Relaxed structures: amorphous Al38Hf33Si29 oxynitride with 5% N

A learned potential made each cell by melting and quenching, and DFT then relaxed it at 0 K.

A cell of the glass, with its volume free (Al13Hf12N3O59Si10), relaxed in r2SCAN+rVV10:
97
Lattice="10.4678 0 0 0 10.4678 0 0 0 10.4678" pbc="T T T"
O 4.01 4.404 0.052
O 4.451 7.211 0.141
O 7.043 7.314 0.08
O 9.613 7.675 0.104
O 8.175 10.189 0.245
O 7.48 3.024 0.266
O 1.67 7.067 0.847
Al 8.25 8.456 0.82
O 9.298 4.867 1.409
O 0.557 1.532 1.571
Si 3.726 4.407 1.633
O 5.909 9.107 1.581
O 6.517 1.313 1.773
O 2.145 4.227 1.849
Hf 5.823 6.931 1.898
Hf 0.343 3.545 2.001
Al 1.961 8.016 2.222
Hf 6.883 3.261 2.251
O 4.255 5.788 2.276
O 4.757 3.303 2.376
O 6.933 5.281 2.413
O 3.093 9.366 2.397
O 0.513 9.043 2.474
N 8.132 7.826 2.629
Al 6.371 10.354 2.747
Hf 1.629 0.349 2.815
O 8.791 2.684 3.009
O 2.651 1.98 3.075
Hf 8.863 5.922 3.171
O 7.898 0.136 3.684
O 0.238 4.804 3.658
O 2.4 7.264 3.74
O 5.007 0.147 3.832
O 5.363 7.596 3.77
Hf 9.479 8.995 3.842
O 10.287 0.603 3.921
Hf 4.306 2.031 4.034
Si 8.893 1.429 4.064
O 10.196 7.125 4.202
O 6.343 2.859 4.33
Al 1.193 6.147 4.365
Hf 3.858 8.897 4.467
O 2.413 10.344 4.747
O 7.983 5.679 5.022
Hf 6.616 7.308 5.347
O 8.147 8.558 5.575
N 8.561 2 5.669
O 3.492 2.711 5.654
O 0.061 9.223 5.686
Si 6.936 2.517 5.831
O 2.034 5.699 5.908
O 5.605 8.972 5.882
Al 1.168 0.098 5.97
O 0.697 1.782 6.034
O 4.878 5.861 6.236
O 3.267 8.003 6.182
O 6.054 1.305 6.377
Si 3.331 6.495 6.588
O 6.889 3.984 6.747
Al 9.526 8.264 6.748
Si 9.876 2.324 6.796
Al 8.529 5.355 6.83
O 9.815 4.002 6.929
O 9.932 6.546 6.987
Si 3.296 2.75 7.248
O 7.277 6.674 7.25
Hf 6.799 10.032 7.215
Si 5.565 4.796 7.352
O 1.64 10.18 7.541
Hf 0.949 5.149 7.696
O 1.937 3.457 7.76
O 4.496 3.723 7.756
O 8.737 9.329 7.922
O 3.684 1.359 7.956
O 3.017 6.11 8.156
O 9.734 1.661 8.261
O 5.862 8.976 8.57
O 7.344 0.898 8.729
O 5.654 5.626 8.767
O 8.333 5.135 8.919
O 1.073 8.045 8.906
Al 7.203 6.489 9.027
Si 1.561 9.591 8.985
Al 9.027 0.173 9.093
Si 3.562 0.992 9.536
O 0.541 5.607 9.533
Al 4.055 5.834 9.601
N 3.035 9.833 9.771
O 0.332 10.454 9.775
O 5.079 0.852 10.181
O 2.464 1.953 10.179
Si 0.561 7.103 10.16
Hf 4.888 9.111 10.242
Al 0.752 1.688 10.252
Al 8.857 4.13 10.263
Al 6.876 1.242 10.435
O 10.319 3.178 10.384

A cell of the glass, with its volume free (Al14Hf12N4O61Si11), relaxed in r2SCAN+rVV10:
102
Lattice="10.9344 0 0 0 10.9344 0 0 0 10.9344" pbc="T T T"
O 0.926 4.155 0.004
O 1.677 7.105 0.221
Al 3.838 9.732 0.302
O 6.73 10.384 0.277
O 10.31 8.77 0.534
N 7.661 6.948 0.552
Hf 8.382 9.009 0.577
Al 0.657 5.73 0.653
O 2.263 9.822 1.015
O 0.147 1.317 1.328
O 3.823 6.236 1.411
Hf 9.148 1.871 1.542
Al 3.168 2.814 1.729
Hf 0.879 8.489 1.739
O 8.704 10.834 1.798
O 4.686 10.237 1.855
O 4.72 3.274 2.118
O 7.13 1.801 2.316
O 2.733 1.169 2.387
O 0.823 6.105 2.36
Hf 7.001 6.618 2.397
O 7.371 8.766 2.369
Hf 6.649 10.727 2.416
Si 1.14 0.955 2.49
O 1.879 3.681 2.56
O 7.192 4.592 2.712
Al 3.086 10.119 2.719
Al 6.162 3.17 2.937
O 9.08 6.27 2.895
Si 3.642 6.881 2.888
O 2.77 8.25 2.874
O 1.174 10.292 3.007
O 9.613 3.162 3.074
O 5.179 7.257 3.321
O 10.414 8.679 3.255
Si 1.531 5.013 3.407
Al 8.767 4.67 3.556
O 0.441 1.341 3.924
N 2.956 5.771 3.991
Al 9.098 7.701 4.03
O 7.41 7.03 4.413
O 3.504 10.221 4.455
Hf 10.656 10.298 4.521
N 6.184 0.023 4.595
O 0.511 4.656 4.627
O 8.667 9.6 4.636
O 5.982 3.261 4.663
Hf 10.525 2.821 4.991
Al 5.762 7.399 5.047
O 8.846 4.147 5.289
O 10.18 7.291 5.331
Si 4.624 0.142 5.357
Si 7.343 10.071 5.466
O 5.215 5.775 5.598
Si 3.437 5.984 5.634
O 3.86 7.664 5.61
O 9.762 1.029 5.731
O 3.963 1.545 5.721
Si 5.417 4.123 5.847
O 1.105 9.643 5.791
O 6.524 8.729 5.945
Al 2.928 9.172 5.933
O 3.797 4.082 6.136
O 1.269 2.939 6.264
Al 2.986 2.583 6.69
O 2.198 5.944 6.659
O 4.347 10.14 6.687
Si 9.959 6.951 6.845
Al 1.057 4.67 6.909
O 7.979 10.41 6.957
O 6.407 4.009 7.116
O 8.313 6.738 7.084
Hf 8.26 4.587 7.206
O 10.386 5.4 7.235
Al 0.763 9.355 7.602
O 2.444 8.881 7.722
Hf 9.343 0.854 7.763
O 10.593 8.048 7.801
O 9.36 2.962 7.903
Hf 7.269 8.438 7.887
O 5.594 7.566 8.065
O 0.016 10.833 8.137
O 3.261 2.541 8.428
O 1.079 4.024 8.562
Hf 4.296 9.025 8.585
O 6.196 9.964 8.801
O 8.374 5.183 9.217
O 8.279 0.482 9.433
O 8.493 8.009 9.473
Hf 10.23 4.058 9.632
Al 4.051 1.602 9.705
O 5.807 1.57 9.736
Si 6.711 0.256 9.78
Al 2.408 3.838 9.762
O 3.826 10.771 9.805
O 3.257 5.385 9.924
Si 8.591 6.497 10.207
N 4.053 8.137 10.395
O 10.111 5.953 10.632
O 9.249 2.872 10.821
Si 3.293 6.711 10.836
O 3.139 2.593 10.892

A cell of the glass, with its volume free (Al13Hf12N3O59Si10), relaxed in r2SCAN+rVV10:
97
Lattice="10.5995 0 0 0 10.5995 0 0 0 10.5995" pbc="T T T"
O 0.388 5.192 0.038
Hf 3.005 2.349 0.202
O 6.99 2.936 0.238
O 2.969 6.155 0.243
Hf 4.86 5.576 0.537
O 6.903 5.804 0.748
O 9.298 1.418 0.754
O 9.018 7.436 0.826
O 4.95 1.161 1.07
O 0.921 7.254 1.142
O 2.067 3.699 1.153
O 4.95 7.4 1.406
Hf 2.883 7.953 1.358
Hf 7.058 7.72 1.522
Al 10.354 8.569 1.515
O 8.938 9.79 1.607
O 1.259 9.603 1.732
O 4.669 4.152 1.781
Hf 1.152 5.279 2.084
Si 9.197 0.725 2.204
Al 5.051 10.556 2.361
O 2.439 1.379 2.48
O 6.41 9.447 2.535
O 3.558 9.659 2.564
Si 2.09 10.399 2.84
O 7.92 1.231 3.146
O 10.054 5.588 3.121
O 10.408 0.575 3.24
O 2.504 6.367 3.175
O 7.785 7.095 3.245
O 10.234 8.195 3.315
O 6.826 3.615 3.517
O 1.265 3.699 3.548
Al 5.155 4.123 3.468
Si 2.413 2.548 3.703
Si 9.304 6.869 3.726
O 5.474 0.61 3.926
Al 6.933 10.169 4.108
Si 7.83 2.581 4.158
N 3.949 2.921 4.237
Al 10.335 9.704 4.289
O 1.642 9.929 4.33
O 5.012 5.553 4.477
O 8.54 9.692 4.586
O 9.272 3.042 4.677
O 1.643 1.798 4.956
Hf 3.01 6.192 5.263
O 9.255 6.937 5.359
Hf 4.839 1.646 5.525
O 7.068 1.983 5.535
Hf 0.466 3.407 5.565
O 6.443 9.666 5.813
O 1.781 4.758 5.892
O 4.56 7.638 5.896
O 1.783 7.525 5.966
Al 5.723 5.942 6.08
O 10.453 9.58 6.083
Hf 1.705 0.083 6.297
O 3.631 0.359 6.325
O 7.175 4.833 6.347
Hf 8.514 8.842 6.457
Si 5.704 8.451 6.642
Al 8.499 6.051 6.699
N 6.996 7.311 6.779
Al 7.004 3.17 6.861
O 9.74 4.652 7.006
O 4.302 5.324 7.004
O 5.301 2.86 7.139
O 0.915 1.861 7.162
Al 0.902 7.814 7.402
O 9.658 7.447 7.785
O 1.548 9.434 7.957
O 5.324 9.143 8.118
O 8.051 2.969 8.219
Al 4.448 4.028 8.248
O 7.94 9.751 8.201
Si 9.321 3.937 8.41
O 9.874 0.76 8.742
O 1.276 6.668 8.737
Si 0.544 1.748 8.776
Si 6.526 9.644 9.043
O 10.593 3.25 9.086
O 2.89 3.963 9.178
O 5.65 4.857 9.346
O 8.686 5.177 9.325
O 4.689 2.428 9.586
O 6.636 0.582 9.693
Al 1.907 5.313 9.698
Al 1.63 9.845 9.677
N 1.735 1.119 9.788
Hf 10.103 6.815 9.896
Hf 8.915 10.424 10.114
Al 7.218 4.534 10.171
O 10.534 9.113 10.162
O 7.028 8.837 10.333
O 2.978 9.024 10.377
Si 5.898 1.836 10.476

A cell of the glass, with its volume free (Al15Hf11N3O62Si11), relaxed in r2SCAN+rVV10:
102
Lattice="10.5838 0 0 0 10.5838 0 0 0 10.5838" pbc="T T T"
Si 3.65 5.897 0.034
O 7.919 6.334 0.05
O 8.948 1.637 0.07
O 0.322 7.568 0.196
O 9.128 9.409 0.183
Hf 7.27 8.587 0.292
Si 5.505 0.99 0.373
Hf 2.219 1.391 0.54
Si 0.664 5.934 0.703
Si 0.034 9.087 0.739
O 6.325 10.274 0.825
O 2.698 3.113 1.179
O 5.372 2.127 1.476
O 6.28 7.354 1.616
O 3.866 5.893 1.711
Al 7.371 5.959 1.741
O 3.771 8.791 1.723
Al 9.263 2.051 1.752
O 0.306 1.413 1.92
Hf 4.405 3.82 1.911
O 6.517 4.477 2.162
Al 4.647 7.382 2.234
O 0.855 6.079 2.276
O 0.305 9.349 2.328
O 2.432 0.405 2.391
O 7.773 1.548 2.635
O 8.714 6.354 2.717
Si 0.829 0.216 2.922
Si 3.594 9.879 2.87
O 9.179 3.495 2.961
O 7.959 9.104 3.049
Al 7.381 3.261 3.099
O 4.932 0.042 3.287
Hf 6.871 0 3.683
O 3.978 3.339 3.728
O 4.773 7.442 3.939
Al 8.435 7.605 3.871
Al 0.569 6.423 3.952
O 2.659 9.325 4.047
O 0.461 0.563 4.394
Al 9.734 3.918 4.624
O 6.814 3.296 4.691
O 0.607 4.86 4.797
O 9.996 7.562 4.756
O 2.084 6.86 4.858
O 7.084 6.937 4.874
Si 5.621 7.872 5.235
O 6.36 9.333 5.214
Si 3.845 3.28 5.325
Si 2.615 8.327 5.29
O 7.223 0.887 5.577
O 9.627 2.539 5.761
O 8.701 4.835 5.777
Al 10.152 0.844 5.85
O 4.909 2.187 5.939
O 2.365 2.871 5.876
O 3.931 4.794 5.916
Si 6.545 2.324 5.95
O 4.026 8.353 6.076
O 9.268 9.925 6.116
O 1.425 9.005 6.181
Hf 2.024 5.27 6.417
Al 10.198 8.313 6.509
Hf 7.577 6.21 6.827
O 6.053 7.657 6.845
Al 8.83 3.576 7.092
Hf 7.331 9.634 7.132
O 0.503 6.726 7.214
O 8.556 7.893 7.222
O 0.568 0.93 7.35
N 7.109 2.896 7.442
Al 2.209 2.344 7.576
Al 1.726 10.019 7.61
O 2.912 0.699 7.671
O 3.035 6.509 7.758
O 5.366 10.162 7.822
O 1.333 3.96 7.887
O 6.048 5.545 7.98
O 8.789 5.185 8.236
Hf 4.626 8.09 8.245
O 0.216 9.187 8.34
Al 4.473 0.968 8.433
O 3.942 2.748 8.353
O 8.235 0.403 8.45
O 9.536 2.729 8.522
O 2.775 8.928 8.615
Hf 5.61 3.865 8.757
Hf 1.503 7.36 8.799
O 6.65 8.52 9.085
Hf 10.107 0.507 9.175
Al 7.849 2.111 9.181
Al 0.329 3.637 9.292
O 6.076 1.662 9.555
O 1.117 2.059 9.618
Si 8.577 5.058 9.86
O 7.462 3.822 9.96
O 4.404 7.189 10.034
O 3.987 0.665 10.319
N 2.018 5.825 10.263
O 4.593 4.563 10.39
N 10.145 4.789 10.536
O 0.938 10.242 10.58

A cell of the glass, with its volume free (Al13Hf12N3O59Si10), relaxed in r2SCAN+rVV10:
97
Lattice="10.6625 0 0 0 10.6625 0 0 0 10.6625" pbc="T T T"
O 1.395 3.787 0.023
Al 7.673 9.059 0.177
Al 4.491 9.451 0.347
O 3.786 7.838 0.695
O 8.977 8.177 1.007
Al 10.581 3.668 1.082
Hf 0.695 0.179 1.196
O 6.934 2.725 1.165
Hf 10.417 6.799 1.186
O 1.247 8.776 1.157
Hf 3.254 3.79 1.254
O 2.405 1.27 1.379
O 1.71 6.28 1.388
Si 2.427 7.712 1.589
O 7.569 10.108 1.588
O 10.419 2.044 1.726
O 4.791 10.449 1.797
O 9.754 5.03 2.111
O 4.506 2.4 2.17
Si 3.716 0.973 2.28
O 1.67 3.695 2.533
O 4.279 4.987 2.523
Al 9.007 9.078 2.615
Al 6.291 2.635 2.756
O 10.156 10.453 2.777
Al 6.444 10.18 2.957
O 10.126 7.636 3.112
O 2.899 7.947 3.098
O 6.838 5.57 3.154
O 8.112 3.135 3.534
Al 8.448 4.942 3.469
Hf 9.654 1.791 3.61
O 3.178 0.579 3.723
O 6.437 1.143 3.662
Si 5.378 5.125 3.756
O 7.734 9.141 3.796
Si 1.421 3.861 4.127
O 5.719 3.555 4.256
O 1.37 5.542 4.295
O 5.424 9.407 4.286
Al 10.602 6.654 4.448
N 0.005 3.168 4.701
Hf 2.841 6.887 4.755
Al 3.931 10.133 4.778
O 2.679 3.366 5.015
N 4.626 6.016 4.993
O 8.711 0.943 5.12
N 9.227 5.687 5.066
Al 6.902 8.889 5.329
O 2.81 8.982 5.427
Hf 6.98 2.237 5.533
O 6.834 7.129 5.7
O 0.79 7.6 5.651
O 0.413 10.244 5.817
Al 9.725 4.115 6.067
O 4.248 0.53 6.178
Al 8.489 6.989 6.242
O 8.59 8.823 6.196
Si 1.352 9.043 6.198
Al 9.375 10.437 6.279
O 8.162 3.425 6.438
O 6.801 0.535 6.626
Hf 3.315 2.457 6.619
O 3.09 6.807 6.828
Hf 5.203 6.912 6.814
O 5.621 8.997 6.821
O 5.229 2.882 7.014
Si 5.441 10.584 7.181
O 10.65 4.361 7.557
O 9.5 0.613 7.763
O 8.494 6.324 7.804
O 1.768 8.88 7.779
O 3.016 3.989 8.005
O 2.597 1.327 8.124
Si 2.682 7.61 8.209
O 5.603 5.684 8.333
O 5.052 0.354 8.674
O 4.218 7.84 8.722
Hf 4.986 3.782 8.857
Hf 1.292 4.753 8.927
Si 9.115 0.19 9.232
O 1.911 6.603 9.159
Si 3.617 0.932 9.305
O 8.369 9.434 9.318
O 6.986 3.595 9.369
Hf 8.405 5.263 9.367
O 8.019 1.214 9.899
O 4.087 2.339 10.061
O 10.219 5.805 10.107
O 10.441 0.215 10.194
Hf 5.254 6.717 10.181
O 3.22 10.334 10.219
Si 7.782 2.658 10.498
O 9.175 3.536 10.541
O 4.25 4.948 10.474
O 7.148 6.246 10.495
O 5.981 8.651 10.579

A cell of the glass, with its volume free (Al13Hf12N3O59Si10), relaxed in r2SCAN+rVV10:
97
Lattice="10.5605 0 0 0 10.5605 0 0 0 10.5605" pbc="T T T"
O 3.952 9.111 0.01
O 1.714 7.379 0.087
O 2.984 2.51 0.32
O 4.934 6.601 0.423
Al 6.583 5.76 0.523
O 1.968 0.057 0.607
Al 2.287 8.848 0.864
Si 4.794 8.133 1.027
Hf 9.774 4.015 1.136
O 8.184 2.534 1.163
O 8.311 5.541 1.189
O 8.677 10.452 1.176
O 6.302 8.663 1.291
Hf 2.839 5.924 1.422
O 0.998 4.937 1.694
Al 3.963 2.675 1.83
O 5.565 1.995 1.896
Si 8.821 1.263 2
O 10.357 1.82 2.05
O 4.419 4.448 2.136
N 3.486 7.938 2.133
O 0.871 9.062 2.068
O 6.427 6.063 2.44
O 10.03 6.957 2.36
Hf 1.22 0.494 2.698
O 2.856 1.631 2.683
Al 8.234 6.56 2.705
Si 10.191 8.519 3.111
Si 5.645 4.886 3.256
O 8.487 8.363 3.273
Al 6.39 1.988 3.43
O 9.588 4.245 3.385
O 8.086 1.315 3.49
Hf 0.474 5.694 3.59
N 2.499 5.87 3.626
O 10.133 10.132 3.719
O 6.649 3.71 3.806
Hf 2.671 8.081 4.101
O 2.587 10.084 4.103
O 3.566 3.354 4.343
O 0.628 7.785 4.301
O 8.151 6.195 4.505
O 4.954 5.531 4.562
O 5.399 1.136 4.696
O 0.954 1.488 4.664
Si 3.43 4.926 4.722
Hf 3.031 1.485 4.829
O 6.286 9.248 5.002
Hf 9.667 0.818 5.302
Hf 7.845 8.078 5.324
Hf 8.811 4.427 5.396
O 0.068 5.292 5.617
Si 6.121 0.094 5.75
O 3.445 7.59 5.788
O 9.366 9.186 6.148
O 7.606 0.738 6.18
O 9.524 2.693 6.167
O 2.839 4.959 6.183
O 3.413 1.46 6.672
Al 1.315 5.23 6.868
O 7.234 7.415 6.973
O 10.339 0.533 7.268
O 8.392 4.99 7.285
O 5.592 10.538 7.32
Si 3.374 7.307 7.403
Si 9.726 9.62 7.713
O 1.802 6.702 7.766
Al 7.184 0.803 8.017
Al 4.37 2.005 7.973
O 0.978 3.969 7.968
O 3.303 8.797 8.008
N 4.594 6.352 8.081
O 6.1 2.349 8.169
Hf 10.307 2.398 8.27
Al 6.174 7.19 8.289
O 3.638 3.471 8.545
O 8.316 9.85 8.514
O 0.159 8.814 8.633
O 8.482 1.832 8.791
Si 8.6 5.488 8.819
Al 4.521 9.644 8.864
O 1.532 1.618 9.001
O 9.988 6.221 9.099
Al 0.8 7.284 9.145
O 6.01 8.712 9.15
Al 4.344 4.955 9.211
O 3.926 0.737 9.252
Al 2.022 3.566 9.499
O 7.32 6.393 9.452
O 8.526 4.13 9.73
O 6.571 0.653 9.964
Hf 7.008 2.718 10.005
Si 2.584 1.115 10.112
O 0.314 3.313 10.216
O 5.797 4.346 10.219
O 2.827 5.024 10.194
Hf 7.42 9.574 10.435
